Relaxed structures: In0.125Al0.5625Ga0.3125N/Al0.5625Ga0.4375N on In0.125Ga0.875N(0001)

Each layer is strained to the substrate's lattice, and an alloy is one quasirandom cell.

Bulk In0.125Al0.5625Ga0.3125N, strained in its (0001) plane (In0.125Al0.5625Ga0.3125N), relaxed in r2SCAN+rVV10:
{"group": "Cm", "cell": {"a": 11.179, "b": 6.454, "c": 10.197, "beta": 90.0}, "sites": [["Al", "2a", 0.1664, 0.5, 0.8737], ["Al", "2a", 0.3323, 0.5, 0.1241], ["Al", "2a", 0.3352, 0, 0.122], ["Al", "4b", 0.0821, 0.2501, 0.6262], ["Al", "4b", 0.0829, 0.2542, 0.1203], ["Al", "4b", 0.4185, 0.2506, 0.3667], ["Ga", "2a", 0.164, 0, 0.878], ["Ga", "2a", 0.1653, 0.5, 0.3722], ["Ga", "2a", 0.3353, 0.5, 0.6198], ["Ga", "4b", 0.4168, 0.2535, 0.8794], ["In", "2a", 0.1647, 0, 0.3694], ["In", "2a", 0.3367, 0, 0.6245], ["N", "2a", 0.1536, 0, 0.5784], ["N", "2a", 0.1628, 0.5, 0.5674], ["N", "2a", 0.1657, 0, 0.0727], ["N", "2a", 0.1676, 0.5, 0.061], ["N", "2a", 0.3298, 0.5, 0.8145], ["N", "2a", 0.3332, 0, 0.8327], ["N", "2a", 0.3357, 0.5, 0.3114], ["N", "2a", 0.3462, 0, 0.3091], ["N", "4b", 0.0758, 0.267, 0.3035], ["N", "4b", 0.0836, 0.2566, 0.8144], ["N", "4b", 0.4165, 0.2528, 0.0706], ["N", "4b", 0.4266, 0.2649, 0.5533]]}

Bulk Al0.5625Ga0.4375N, strained in its (0001) plane (9 Al, 7 Ga and 16 N atoms), relaxed in r2SCAN+rVV10:
32
Lattice="6.454 0 0 -3.227 5.5893 0 0 0 9.987" pbc="T T T"
N 1.617 0.969 0.637
N 4.838 0.971 0.697
N -0.003 3.69 0.673
N 3.23 3.687 0.664
Al 0.008 1.86 1.23
Al 3.219 1.861 1.232
Ga -1.615 4.663 1.243
Ga 1.615 4.654 1.244
N 0.039 1.883 3.138
N 3.187 1.887 3.134
N 1.616 4.615 3.201
N -1.616 4.658 3.211
Al 1.616 0.935 3.719
Ga 4.838 0.94 3.716
Al -0.002 3.722 3.728
Al 3.229 3.719 3.737
N 1.651 0.914 5.614
N 3.23 3.721 5.645
N -0.002 3.762 5.628
N 4.805 0.917 5.673
Ga 0.008 1.862 6.206
Al 3.219 1.863 6.203
Al -1.613 4.663 6.187
Al 1.614 4.653 6.187
N 3.188 1.841 8.103
N -1.614 4.703 8.097
N 1.613 4.658 8.086
N 0.037 1.841 8.159
Al 1.619 0.93 8.712
Ga 4.833 0.932 8.709
Ga -0.003 3.732 8.701
Ga 3.229 3.725 8.691

A superlattice of the two layers (29 Al, 16 Ga, 3 In and 48 N atoms), relaxed in r2SCAN:
96
Lattice="6.454 0 0 -3.227 5.5893 0 0 0 30.276" pbc="T T T"
N 0.012 3.728 0.647
N 1.621 0.94 0.692
N 4.838 0.928 0.706
N 3.22 3.722 0.658
Al -0.012 1.881 1.21
Al 3.247 1.879 1.245
Al -1.608 4.634 1.191
Al 1.614 4.651 1.236
N -0.123 1.908 3.081
N 3.352 1.936 3.149
N -1.637 4.524 3.068
N 1.644 4.672 3.154
Al 4.863 0.936 3.724
Al 3.244 3.742 3.727
In 1.597 0.917 3.758
Ga -0.013 3.719 3.762
N 4.985 0.902 5.633
N 3.276 3.865 5.634
N -0.038 3.704 5.767
N 1.488 0.858 5.892
Ga 1.63 4.667 6.309
Al -0.012 1.858 6.374
In 3.26 1.881 6.358
Al -1.623 4.649 6.377
N -0.019 1.903 8.298
N -1.588 4.619 8.3
N 1.577 4.635 8.302
N 3.225 1.861 8.488
Ga 1.585 0.914 8.946
Al -0.003 3.722 8.912
Ga 4.854 0.91 8.957
Ga 3.217 3.746 8.96
N 0.007 3.728 10.832
N 1.6 0.921 10.936
N 4.848 0.91 10.908
N 3.214 3.74 10.914
Al -0.023 1.873 11.428
Al 3.245 1.869 11.42
Al -1.613 4.63 11.43
Al 1.608 4.654 11.465
N -0.134 1.898 13.305
N 3.353 1.929 13.316
N -1.645 4.522 13.309
N 1.644 4.677 13.386
Al 3.236 3.709 13.942
In 1.613 0.93 13.962
Al 4.835 0.947 13.958
Ga -0.011 3.714 13.966
N 4.839 0.975 15.898
N -0.004 3.68 15.934
N 3.228 3.679 15.863
N 1.61 0.968 16.104
Al -0.016 1.864 16.548
Al 3.239 1.873 16.531
Ga -1.624 4.633 16.547
Ga 1.621 4.655 16.491
N 0.02 1.893 18.447
N 3.205 1.9 18.432
N -1.619 4.646 18.51
N 1.618 4.617 18.466
Al 1.617 0.94 18.989
Ga 4.836 0.936 19.026
Al -0.001 3.728 19.03
Al 3.227 3.724 19.043
N 1.652 0.918 20.897
N 3.226 3.727 20.948
N 0.002 3.77 20.928
N 4.805 0.916 20.979
Ga 0.012 1.865 21.504
Al 3.216 1.865 21.503
Al -1.613 4.67 21.487
Al 1.614 4.656 21.502
N 3.186 1.843 23.405
N -1.614 4.708 23.399
N 1.614 4.661 23.399
N 0.038 1.844 23.461
Al 1.619 0.933 24.022
Ga 4.834 0.937 24.02
Ga -0.005 3.734 24.011
Ga 3.232 3.727 24.001
N 1.617 0.971 25.935
N 4.839 0.976 25.996
N -0.005 3.691 25.973
N 3.234 3.687 25.965
Al 0.011 1.861 26.537
Al 3.219 1.862 26.539
Ga 1.616 4.657 26.539
Ga -1.614 4.668 26.553
N 0.044 1.881 28.446
N 3.186 1.884 28.444
N 1.617 4.617 28.493
N -1.613 4.664 28.527
Ga 4.839 0.935 29.028
Al 0.008 3.723 29.031
Al 3.223 3.72 29.039
Al 1.618 0.941 29.053

A superlattice of the two layers (28 Al, 16 Ga, 4 In and 48 N atoms), relaxed in r2SCAN:
96
Lattice="6.454 0 0 -3.227 5.5893 0 0 0 30.276" pbc="T T T"
N -1.635 4.521 0.539
N -0.122 1.91 0.61
N 3.355 1.937 0.622
N 1.646 4.673 0.627
In 1.606 0.911 1.233
Al 4.858 0.932 1.206
Ga -0.01 3.729 1.245
Al 3.245 3.743 1.197
N 4.984 0.903 3.107
N 3.279 3.87 3.101
N -0.036 3.71 3.241
N 1.492 0.86 3.362
Al -0.01 1.86 3.835
In 3.262 1.887 3.821
Al -1.621 4.653 3.843
Ga 1.634 4.669 3.778
N -0.015 1.905 5.755
N -1.585 4.623 5.76
N 1.583 4.639 5.762
N 3.23 1.865 5.946
Ga 1.591 0.919 6.399
Ga 4.858 0.915 6.415
Al 0.002 3.726 6.358
Ga 3.221 3.748 6.417
N 0.014 3.732 8.267
N 1.609 0.928 8.386
N 4.853 0.916 8.365
N 3.221 3.742 8.367
Al -0.014 1.886 8.869
Al 3.251 1.875 8.883
Al -1.599 4.633 8.865
Al 1.608 4.654 8.905
N -0.123 1.918 10.737
N -1.625 4.522 10.732
N 3.358 1.935 10.791
N 1.64 4.673 10.813
In 1.601 0.922 11.398
Al 4.865 0.938 11.375
Ga -0.008 3.721 11.43
Al 3.248 3.742 11.368
N 4.988 0.902 13.28
N 3.279 3.867 13.267
N -0.035 3.707 13.425
N 1.494 0.858 13.531
Al -0.006 1.857 14.016
In 3.264 1.887 13.991
Al -1.626 4.65 14.017
Ga 1.64 4.665 13.954
N 0.017 1.884 15.928
N -1.628 4.638 15.941
N 1.62 4.613 15.945
N 3.192 1.89 16.121
Al 1.593 0.915 16.518
Al -0.009 3.726 16.505
Ga 4.849 0.919 16.557
Al 3.226 3.738 16.57
N 1.627 0.9 18.414
N -0.007 3.768 18.414
N 4.809 0.905 18.498
N 3.221 3.74 18.466
Ga 0.003 1.865 19.013
Al 3.206 1.86 18.98
Al -1.619 4.663 19.003
Al 1.605 4.651 19.013
N 3.178 1.838 20.888
N -1.617 4.701 20.904
N 1.602 4.654 20.902
N 0.031 1.842 20.962
Al 1.614 0.93 21.511
Ga 4.824 0.934 21.51
Ga -0.012 3.728 21.515
Ga 3.224 3.719 21.489
N 1.613 0.97 23.421
N 3.228 3.683 23.446
N 4.834 0.974 23.482
N -0.01 3.687 23.467
Al 0.006 1.857 24.02
Al 3.214 1.86 24.021
Ga -1.622 4.665 24.032
Ga 1.614 4.654 24.019
N 0.041 1.878 25.926
N 3.183 1.884 25.919
N 1.618 4.615 25.965
N -1.619 4.661 25.999
Al 1.618 0.937 26.522
Ga 4.834 0.931 26.495
Al 0.005 3.725 26.495
Al 3.221 3.719 26.513
N 1.658 0.918 28.429
N 4.801 0.906 28.442
N 3.22 3.722 28.41
N 0.013 3.771 28.381
Al -1.608 4.634 28.941
Ga -0.013 1.882 28.962
Al 3.245 1.879 28.995
Al 1.615 4.65 28.984
